Relaxed structures: P42/nmc ZrO2(001) on Amm2 BaTiO3(100)

5 cells of ZrO2(001) on 4 of BaTiO3(100), with [2-10] along [011]; the film is strained by +0.0% and −0.3% in the plane and +0.2% along its normal. The learned potential PET-MAD placed the film on the substrate, for up to three pairs of terminations. DFT then relaxed up to 6 Å on each side of the interface, with the rest of the substrate held and the rest of the film rigid, and the same atoms of each slab alone.

The interface (20 Ba, 130 O, 20 Ti and 35 Zr atoms), relaxed in r2SCAN+rVV10:
205
Lattice="8.0268 0 0 0.0211 8.0268 0 0 0 50.4" pbc="T T F"
O 2.067 2.065 6.555
O 6.081 2.065 6.555
Ba 0.015 4.011 6.602
Ba 4.028 4.011 6.602
O 2.078 6.078 6.555
O 6.091 6.078 6.555
Ba 0.026 8.024 6.602
Ba 4.039 8.024 6.602
Ti 1.984 1.973 8.447
Ti 5.997 1.973 8.447
Ti 1.995 5.986 8.447
Ti 6.008 5.986 8.447
O 2.048 0.068 8.461
O 6.061 0.068 8.461
O 0.071 2.046 8.461
O 4.084 2.046 8.461
O 2.058 4.082 8.461
O 6.072 4.082 8.461
O 0.081 6.06 8.461
O 4.095 6.06 8.461
Ba 0.006 0.003 10.498
Ba 4.019 0.003 10.498
O 2.067 2.062 10.49
O 6.08 2.062 10.49
Ba 0.017 4.017 10.498
Ba 4.03 4.017 10.498
O 2.077 6.075 10.49
O 6.09 6.075 10.49
O 2.055 0.081 12.46
O 6.069 0.081 12.46
Ti 1.97 1.965 12.46
Ti 5.984 1.965 12.46
O 0.087 2.055 12.46
O 4.1 2.055 12.46
O 2.066 4.095 12.46
O 6.08 4.095 12.46
Ti 1.981 5.979 12.46
Ti 5.994 5.979 12.46
O 0.097 6.069 12.46
O 4.111 6.069 12.46
Ba 0.005 0.005 14.446
Ba 4.019 0.005 14.446
O 2.067 2.062 14.446
O 6.08 2.062 14.446
Ba 0.016 4.019 14.446
Ba 4.029 4.019 14.446
O 2.078 6.075 14.446
O 6.091 6.075 14.446
O 2.055 0.081 16.431
O 6.069 0.081 16.431
Ti 1.97 1.965 16.431
Ti 5.984 1.965 16.431
O 0.087 2.055 16.431
O 4.1 2.055 16.431
O 2.066 4.095 16.431
O 6.08 4.095 16.431
Ti 1.981 5.979 16.431
Ti 5.994 5.979 16.431
O 0.097 6.069 16.431
O 4.111 6.069 16.431
Ba 0.005 0.005 18.417
Ba 4.019 0.005 18.417
O 2.067 2.062 18.417
O 6.08 2.062 18.417
Ba 0.016 4.019 18.417
Ba 4.029 4.019 18.417
O 2.078 6.075 18.417
O 6.091 6.075 18.417
O 2.071 0.076 20.368
O 6.063 0.089 20.396
Ti 1.998 1.917 20.402
Ti 5.946 1.941 20.41
O 4.105 2.05 20.361
O 2.076 4.116 20.431
O 6.063 4.112 20.379
Ti 1.985 5.983 20.405
Ti 5.963 5.994 20.383
O 0.102 6.075 20.395
O 4.101 6.08 20.396
O 0.118 2.034 20.453
Ba 8.011 4.026 22.27
O 2.257 1.935 22.392
O 5.943 2.071 22.417
Ba 4.079 4.045 22.363
O 6.007 6.128 22.356
O 2.071 6.171 22.409
Ba 0.034 7.981 22.385
Ba 4.049 7.985 22.569
O 0.113 2.016 24.037
O 2.043 4.008 23.978
O 6.045 4.152 24.146
O 6.101 0.168 24.285
Ti 1.867 2.066 24.306
Ti 6.203 5.9 24.312
O 8.035 6.005 24.287
Ti 6.247 1.956 24.373
Ti 1.952 5.728 24.379
O 3.809 5.971 24.695
O 2.314 0.375 24.874
O 4.687 2.126 25.447
O 1.929 2.601 26.15
O 5.796 6.113 26.192
O 0.14 0.096 26.284
O 7.08 2.904 26.267
O 1.82 5.344 26.273
Zr 3.823 5.713 26.841
Zr 1.81 0.726 27.025
Zr 0.596 3.812 27.23
Zr 5.372 2.44 27.286
Zr 6.992 7.127 27.44
O 3.189 7.365 27.755
O 4.553 4.147 27.911
O 6.073 0.732 28.241
O 7.725 5.425 28.271
O 1.101 2.221 28.426
O 3.697 1.676 28.651
O 2.091 4.656 28.785
O 5.318 6.401 28.811
O 0.559 7.837 28.838
O 6.769 3.097 28.887
Zr 4.371 8.001 29.68
Zr 2.704 3.026 29.836
Zr 5.932 4.736 29.791
Zr 7.591 1.466 29.858
Zr 1.15 6.143 29.856
O 2.83 7.039 30.677
O 5.969 0.57 30.833
O 4.376 3.811 30.771
O 1.175 2.225 30.937
O 7.587 5.389 30.878
O 3.565 1.404 31.338
O 6.804 2.944 31.424
O 1.962 4.647 31.387
O 5.208 6.152 31.421
O 0.392 7.803 31.402
Zr 1.958 0.601 32.418
Zr 5.173 2.206 32.418
Zr 0.361 3.812 32.418
Zr 3.576 5.417 32.418
Zr 6.791 7.022 32.418
O 5.973 0.601 33.462
O 1.161 2.206 33.462
O 4.376 3.812 33.462
O 7.591 5.417 33.462
O 2.779 7.022 33.462
O 3.567 1.404 33.984
O 6.782 3.009 33.984
O 1.97 4.614 33.984
O 5.185 6.22 33.984
O 0.374 7.825 33.984
Zr 7.579 1.404 35.027
Zr 2.767 3.009 35.027
Zr 5.982 4.614 35.027
Zr 1.17 6.22 35.027
Zr 4.385 7.825 35.027
O 5.972 0.6 36.068
O 1.16 2.205 36.068
O 4.375 3.811 36.068
O 7.59 5.416 36.068
O 2.778 7.021 36.068
O 3.566 1.403 36.591
O 6.78 3.009 36.591
O 1.969 4.614 36.591
O 5.184 6.219 36.591
O 0.372 7.825 36.591
Zr 1.958 0.601 37.631
Zr 5.173 2.206 37.631
Zr 0.361 3.812 37.631
Zr 3.576 5.417 37.631
Zr 6.791 7.022 37.631
O 5.976 0.603 38.643
O 1.164 2.208 38.643
O 4.379 3.814 38.643
O 7.594 5.419 38.643
O 2.782 7.024 38.643
O 3.567 1.403 39.247
O 6.782 3.008 39.247
O 1.97 4.614 39.247
O 5.185 6.219 39.247
O 0.373 7.824 39.247
Zr 7.566 1.398 40.255
Zr 2.754 3.003 40.255
Zr 5.969 4.609 40.255
Zr 1.157 6.214 40.255
Zr 4.372 7.819 40.255
O 5.965 0.589 41.226
O 1.153 2.194 41.226
O 4.368 3.799 41.226
O 7.583 5.405 41.226
O 2.771 7.01 41.226
O 3.56 1.389 41.956
O 6.775 2.995 41.956
O 1.963 4.6 41.956
O 5.178 6.205 41.956
O 0.366 7.811 41.956
Zr 1.952 0.587 42.894
Zr 5.167 2.192 42.894
Zr 0.355 3.797 42.894
Zr 3.57 5.403 42.894
Zr 6.785 7.008 42.894
O 5.966 0.589 43.846
O 1.154 2.194 43.846
O 4.369 3.799 43.846
O 7.584 5.405 43.846
O 2.772 7.01 43.846

The strained slab of P42/nmc ZrO2(001) alone (70 O and 35 Zr atoms), relaxed in r2SCAN+rVV10:
105
Lattice="8.0268 0 0 0.0211 8.0268 0 0 0 30.72" pbc="T T F"
O 3.551 1.405 6.547
O 6.766 3.011 6.547
O 1.954 4.616 6.547
O 5.169 6.221 6.547
O 0.357 7.827 6.547
Zr 1.943 0.602 7.487
Zr 5.158 2.207 7.487
Zr 0.346 3.812 7.487
Zr 3.561 5.418 7.487
Zr 6.776 7.023 7.487
O 5.958 0.603 8.428
O 1.146 2.208 8.428
O 4.361 3.813 8.428
O 7.576 5.419 8.428
O 2.764 7.024 8.428
O 3.553 1.405 9.156
O 6.768 3.01 9.156
O 1.956 4.616 9.156
O 5.171 6.221 9.156
O 0.359 7.827 9.156
Zr 7.564 1.404 10.135
Zr 2.753 3.01 10.135
Zr 5.968 4.615 10.135
Zr 1.156 6.22 10.135
Zr 4.371 7.826 10.135
O 5.957 0.601 11.14
O 1.145 2.206 11.14
O 4.36 3.812 11.14
O 7.575 5.417 11.14
O 2.763 7.022 11.14
O 3.551 1.404 11.738
O 6.766 3.009 11.738
O 1.954 4.615 11.738
O 5.169 6.22 11.738
O 0.357 7.825 11.738
Zr 1.942 0.602 12.752
Zr 5.157 2.208 12.752
Zr 0.345 3.813 12.752
Zr 3.56 5.418 12.752
Zr 6.775 7.024 12.752
O 5.957 0.603 13.796
O 1.145 2.208 13.796
O 4.36 3.813 13.796
O 7.575 5.418 13.796
O 2.763 7.024 13.796
O 3.552 1.405 14.318
O 6.767 3.01 14.318
O 1.955 4.616 14.318
O 5.17 6.221 14.318
O 0.358 7.826 14.318
Zr 7.563 1.405 15.361
Zr 2.751 3.01 15.361
Zr 5.966 4.616 15.361
Zr 1.154 6.221 15.361
Zr 4.369 7.826 15.361
O 5.956 0.601 16.402
O 1.145 2.207 16.402
O 4.36 3.812 16.402
O 7.575 5.418 16.402
O 2.763 7.023 16.402
O 3.55 1.405 16.925
O 6.765 3.01 16.925
O 1.953 4.616 16.925
O 5.168 6.221 16.925
O 0.356 7.826 16.925
Zr 1.942 0.602 17.965
Zr 5.157 2.208 17.965
Zr 0.345 3.813 17.965
Zr 3.56 5.418 17.965
Zr 6.775 7.024 17.965
O 5.96 0.604 18.977
O 1.149 2.21 18.977
O 4.364 3.815 18.977
O 7.579 5.42 18.977
O 2.767 7.026 18.977
O 3.551 1.404 19.581
O 6.766 3.01 19.581
O 1.954 4.615 19.581
O 5.169 6.22 19.581
O 0.358 7.826 19.581
Zr 7.551 1.399 20.589
Zr 2.739 3.005 20.589
Zr 5.954 4.61 20.589
Zr 1.142 6.215 20.589
Zr 4.357 7.821 20.589
O 5.949 0.59 21.56
O 1.137 2.195 21.56
O 4.352 3.801 21.56
O 7.567 5.406 21.56
O 2.755 7.011 21.56
O 3.544 1.391 22.291
O 6.759 2.996 22.291
O 1.947 4.601 22.291
O 5.162 6.207 22.291
O 0.35 7.812 22.291
Zr 1.937 0.588 23.229
Zr 5.152 2.193 23.229
Zr 0.34 3.799 23.229
Zr 3.555 5.404 23.229
Zr 6.769 7.01 23.229
O 5.95 0.59 24.18
O 1.139 2.196 24.18
O 4.354 3.801 24.18
O 7.569 5.406 24.18
O 2.757 7.011 24.18

The interface (20 Ba, 130 O, 20 Ti and 35 Zr atoms), relaxed in r2SCAN+rVV10:
205
Lattice="8.0268 0 0 0.0211 8.0268 0 0 0 51.84" pbc="T T F"
O 2.101 0.146 6.773
O 6.114 0.146 6.773
O 0.157 2.097 6.772
O 4.17 2.097 6.772
O 2.112 4.159 6.773
O 6.125 4.159 6.773
O 0.167 6.111 6.772
O 4.181 6.111 6.772
Ti 1.956 1.95 6.893
Ti 5.97 1.95 6.893
Ti 1.967 5.963 6.893
Ti 5.98 5.963 6.893
Ba 0.008 0.006 8.69
Ba 4.022 0.006 8.69
Ba 0.019 4.019 8.69
Ba 4.032 4.019 8.69
O 2.075 2.068 8.772
O 6.088 2.068 8.772
O 2.085 6.081 8.772
O 6.099 6.081 8.772
O 2.066 0.1 10.759
O 6.08 0.1 10.759
Ti 1.951 1.947 10.774
Ti 5.965 1.947 10.774
O 0.108 2.064 10.758
O 4.121 2.064 10.758
O 2.077 4.114 10.759
O 6.09 4.114 10.759
Ti 1.962 5.961 10.774
Ti 5.975 5.961 10.774
O 0.118 6.078 10.758
O 4.132 6.078 10.758
Ba 0.005 0.005 12.739
Ba 4.019 0.005 12.739
O 2.067 2.062 12.739
O 6.08 2.062 12.739
Ba 0.016 4.019 12.739
Ba 4.029 4.019 12.739
O 2.078 6.075 12.739
O 6.091 6.075 12.739
O 2.055 0.081 14.725
O 6.069 0.081 14.725
Ti 1.97 1.965 14.725
Ti 5.984 1.965 14.725
O 0.087 2.055 14.725
O 4.1 2.055 14.725
O 2.066 4.095 14.725
O 6.08 4.095 14.725
Ti 1.981 5.979 14.725
Ti 5.994 5.979 14.725
O 0.097 6.069 14.725
O 4.111 6.069 14.725
Ba 0.005 0.005 16.711
Ba 4.019 0.005 16.711
O 2.067 2.062 16.711
O 6.08 2.062 16.711
Ba 0.016 4.019 16.711
Ba 4.029 4.019 16.711
O 2.078 6.075 16.711
O 6.091 6.075 16.711
O 2.055 0.081 18.697
O 6.069 0.081 18.697
Ti 1.97 1.965 18.697
Ti 5.984 1.965 18.697
O 0.087 2.055 18.697
O 4.1 2.055 18.697
O 2.066 4.095 18.697
O 6.08 4.095 18.697
Ti 1.981 5.979 18.697
Ti 5.994 5.979 18.697
O 0.097 6.069 18.697
O 4.111 6.069 18.697
Ba 0.009 0.01 20.66
Ba 4.024 0.008 20.662
O 2.055 2.063 20.663
O 6.069 2.063 20.662
Ba 0.019 4.02 20.665
Ba 4.033 4.022 20.663
O 2.086 6.07 20.666
O 6.095 6.067 20.667
O 2.048 0.066 22.674
O 6.053 0.064 22.672
Ti 2.004 1.982 22.714
Ti 6.007 1.98 22.715
O 0.048 2.056 22.694
O 4.058 2.053 22.685
O 2.061 4.077 22.707
O 6.07 4.074 22.709
Ti 2.002 6.003 22.715
O 4.11 6.048 22.701
Ti 6.02 5.999 22.716
O 0.097 6.052 22.68
Ba 0.022 0.01 24.55
Ba 4.028 0.01 24.575
O 2.032 2.04 24.606
O 6.011 2.028 24.604
Ba 0.019 4.005 24.567
Ba 4.015 4.026 24.566
O 2.102 6.097 24.603
O 6.153 6.092 24.603
O 3.629 0.979 27.39
O 6.846 2.722 27.406
O 1.956 4.213 27.382
O 5.075 5.819 27.405
O 0.322 7.495 27.397
Zr 1.965 0.237 28.312
Zr 5.233 1.859 28.297
Zr 6.726 6.625 28.29
Zr 0.393 3.451 28.402
Zr 3.517 5.033 28.379
O 5.964 0.223 29.237
O 1.182 1.815 29.301
O 4.365 3.412 29.266
O 7.561 5.069 29.281
O 2.721 6.658 29.29
O 3.563 1.019 30.002
O 6.782 2.632 30.006
O 1.957 4.242 30.013
O 5.155 5.845 30.003
O 0.351 7.457 30.007
Zr 7.609 1.037 30.989
Zr 2.798 2.629 30.988
Zr 6.003 4.259 30.986
Zr 1.182 5.884 30.99
Zr 4.404 7.47 30.986
O 5.989 0.242 31.986
O 1.179 1.846 31.999
O 4.394 3.454 31.987
O 7.605 5.059 31.992
O 2.796 6.67 31.996
O 3.584 1.054 32.59
O 6.798 2.656 32.593
O 1.989 4.26 32.595
O 5.207 5.861 32.592
O 0.394 7.465 32.592
Zr 1.979 0.243 33.606
Zr 5.194 1.849 33.606
Zr 0.382 3.454 33.606
Zr 3.597 5.059 33.606
Zr 6.812 6.665 33.606
O 5.994 0.243 34.65
O 1.182 1.849 34.65
O 4.397 3.454 34.65
O 7.612 5.059 34.65
O 2.8 6.665 34.65
O 3.588 1.046 35.172
O 6.803 2.651 35.172
O 1.992 4.257 35.172
O 5.207 5.862 35.172
O 0.395 7.467 35.172
Zr 7.6 1.046 36.215
Zr 2.788 2.651 36.215
Zr 6.003 4.257 36.215
Zr 1.191 5.862 36.215
Zr 4.406 7.467 36.215
O 5.993 0.242 37.256
O 1.181 1.848 37.256
O 4.396 3.453 37.256
O 7.611 5.059 37.256
O 2.799 6.664 37.256
O 3.587 1.046 37.779
O 6.802 2.651 37.779
O 1.99 4.256 37.779
O 5.205 5.862 37.779
O 0.393 7.467 37.779
Zr 1.979 0.243 38.819
Zr 5.194 1.849 38.819
Zr 0.382 3.454 38.819
Zr 3.597 5.059 38.819
Zr 6.812 6.665 38.819
O 5.997 0.245 39.831
O 1.185 1.851 39.831
O 4.4 3.456 39.831
O 7.615 5.061 39.831
O 2.803 6.667 39.831
O 3.588 1.045 40.435
O 6.803 2.651 40.435
O 1.991 4.256 40.435
O 5.206 5.861 40.435
O 0.394 7.467 40.435
Zr 7.587 1.04 41.443
Zr 2.775 2.646 41.443
Zr 5.99 4.251 41.443
Zr 1.179 5.856 41.443
Zr 4.394 7.462 41.443
O 5.986 0.231 42.414
O 1.174 1.836 42.414
O 4.389 3.442 42.414
O 7.604 5.047 42.414
O 2.792 6.652 42.414
O 3.581 1.032 43.144
O 6.796 2.637 43.144
O 1.984 4.242 43.144
O 5.199 5.848 43.144
O 0.387 7.453 43.144
Zr 1.973 0.229 44.083
Zr 5.188 1.834 44.083
Zr 0.376 3.44 44.083
Zr 3.591 5.045 44.083
Zr 6.806 6.65 44.083
O 5.987 0.231 45.034
O 1.175 1.836 45.034
O 4.39 3.442 45.034
O 7.605 5.047 45.034
O 2.793 6.652 45.034
